Relaxed structures: P-3m1 PtTe2(0001) on Fm-3m ZrO2(111)

3 cells of PtTe2(0001) on 4 of ZrO2(111), with [01-10] along [10-1]; the film is strained by +2.6% and +2.6% in the plane and −3.8% along its normal. The learned potential PET-MAD placed the film on the substrate, for up to three pairs of terminations. DFT then relaxed up to 6 Å on each side of the interface, with the rest of the substrate held and the rest of the film rigid, and the same atoms of each slab alone.

The interface (56 O, 9 Pt, 18 Te and 28 Zr atoms), relaxed in r2SCAN+rVV10:
111
Lattice="7.1852 0 0 -3.5926 6.2226 0 0 0 48" pbc="T T F"
O 0.003 2.074 6.545
O 3.596 2.074 6.545
O -1.793 5.186 6.545
O 1.799 5.186 6.545
Zr 1.795 3.103 7.339
Zr 5.387 3.103 7.339
Zr -0.002 6.214 7.339
Zr 3.591 6.214 7.339
O 1.798 1.035 8.079
O 5.391 1.035 8.079
O 0.002 4.146 8.079
O 3.595 4.146 8.079
O -1.796 3.109 9.487
O 1.797 3.109 9.487
O -3.592 6.221 9.487
O 0.001 6.221 9.487
Zr 1.792 1.035 10.232
Zr 5.385 1.035 10.232
Zr -0.005 4.146 10.232
Zr 3.588 4.146 10.232
O 0.001 2.072 10.961
O 3.593 2.072 10.961
O -1.796 5.184 10.961
O 1.797 5.184 10.961
O 1.796 1.037 12.431
O 5.389 1.037 12.431
O 0 4.148 12.431
O 3.593 4.148 12.431
Zr 0 2.074 13.165
Zr 3.593 2.074 13.165
Zr -1.796 5.186 13.165
Zr 1.796 5.186 13.165
O 0 0 13.898
O 3.593 0 13.898
O -1.796 3.111 13.898
O 1.796 3.111 13.898
O 0 2.074 15.365
O 3.593 2.074 15.365
O -1.796 5.186 15.365
O 1.796 5.186 15.365
Zr 0 0 16.098
Zr 3.593 0 16.098
Zr -1.796 3.111 16.098
Zr 1.796 3.111 16.098
O 1.796 1.037 16.831
O 5.389 1.037 16.831
O 0 4.148 16.831
O 3.593 4.148 16.831
O 0 0 18.298
O 3.593 0 18.298
O -1.796 3.111 18.298
O 1.796 3.111 18.298
Zr 1.796 1.037 19.031
Zr 5.389 1.037 19.031
Zr 0 4.148 19.031
Zr 3.593 4.148 19.031
O 0 2.074 19.765
O 3.593 2.074 19.765
O -1.796 5.186 19.765
O 1.796 5.186 19.765
O 5.423 1.068 21.221
O 3.625 4.155 21.207
O 1.759 1.021 21.273
O -0.041 4.115 21.262
Zr -0.014 2.066 21.954
Zr 3.59 2.077 21.99
Zr -1.81 5.176 21.968
Zr 1.803 5.174 21.986
O 3.656 0.015 22.658
O 1.845 3.146 22.683
O 5.318 3.103 22.779
O 3.539 6.167 22.753
O 0.049 2.088 24.054
O -1.719 5.264 24.092
O 3.487 1.995 24.176
O 1.714 5.136 24.19
Zr 0.025 6.201 24.832
Zr 0.027 0.007 24.882
Zr -1.788 3.124 24.895
Zr 1.74 3.057 24.87
O 5.423 1.058 25.585
O 3.686 4.18 25.575
O 1.651 1.053 25.737
O -0.074 4.061 25.689
Te -1.004 1.766 28.608
Te 2.519 3.77 28.583
Te -0.976 5.845 28.581
Pt 3.773 1.718 29.907
Pt 3.773 5.871 29.877
Pt 0.181 3.796 29.957
Te 1.378 1.696 31.21
Te 4.952 3.797 31.212
Te 1.39 5.878 31.211
Te 6.165 1.713 33.705
Te 2.573 3.787 33.705
Te -1.02 5.861 33.705
Pt 3.768 1.714 35.012
Pt 0.175 3.788 35.012
Pt 3.768 5.862 35.012
Te 1.374 1.714 36.319
Te 4.966 3.788 36.319
Te 1.374 5.862 36.319
Te 6.162 1.706 38.893
Te 2.57 3.78 38.893
Te -1.023 5.854 38.893
Pt 3.767 1.705 40.203
Pt 0.174 3.78 40.203
Pt 3.767 5.854 40.203
Te 1.371 1.704 41.526
Te 4.964 3.779 41.526
Te 1.371 5.853 41.526

The strained slab of P-3m1 PtTe2(0001) alone (9 Pt and 18 Te atoms), relaxed in r2SCAN+rVV10:
27
Lattice="7.1852 0 0 -3.5926 6.2226 0 0 0 26.88" pbc="T T F"
Te 6.181 1.646 6.967
Te 2.589 3.721 6.968
Te -1.004 5.795 6.968
Pt 3.787 1.648 8.297
Pt 0.194 3.721 8.297
Pt 3.787 5.796 8.297
Te 1.39 1.643 9.595
Te 4.981 3.718 9.595
Te 1.389 5.791 9.595
Te 6.182 1.647 12.137
Te 2.59 3.721 12.137
Te -1.003 5.795 12.137
Pt 3.785 1.648 13.444
Pt 0.192 3.722 13.444
Pt 3.785 5.796 13.444
Te 1.391 1.648 14.751
Te 4.983 3.722 14.751
Te 1.391 5.796 14.751
Te 6.179 1.64 17.325
Te 2.587 3.714 17.325
Te -1.006 5.788 17.325
Pt 3.784 1.639 18.635
Pt 0.191 3.713 18.635
Pt 3.784 5.788 18.635
Te 1.388 1.638 19.958
Te 4.981 3.713 19.958
Te 1.388 5.787 19.958
